Relaxed crystal structures

CeFeO3 (Pnma), relaxed in r2SCAN:
{"group": "Pbnm", "cell": {"a": 5.485, "b": 5.62, "c": 7.728}, "sites": [["Ce", "4c", 0.9871, 0.0682, 0.25], ["Fe", "4b", 0, 0.5, 0], ["O", "4c", 0.1021, 0.4755, 0.25], ["O", "8d", 0.6954, 0.3051, 0.053]]}

LuFe2O4 (R-3m), relaxed in r2SCAN:
{"group": "R-3m", "cell": {"a": 3.42, "c": 24.939}, "sites": [["Lu", "3a", 0, 0, 0], ["Fe", "6c", 0, 0, 0.2127], ["O", "6c", 0, 0, 0.1272], ["O", "6c", 0, 0, 0.2916]]}

Lu2FeAlO6 (P21/c), relaxed in r2SCAN:
{"group": "P2_1/c", "cell": {"a": 5.148, "b": 5.457, "c": 9.039, "beta": 124.61}, "sites": [["Lu", "4e", 0.2305, 0.0696, 0.7498], ["Fe", "2a", 0, 0, 0], ["Al", "2d", 0.5, 0, 0.5], ["O", "4e", 0.1446, 0.1884, 0.444], ["O", "4e", 0.2565, 0.7027, 0.4411], ["O", "4e", 0.37, 0.0388, 0.2578]]}
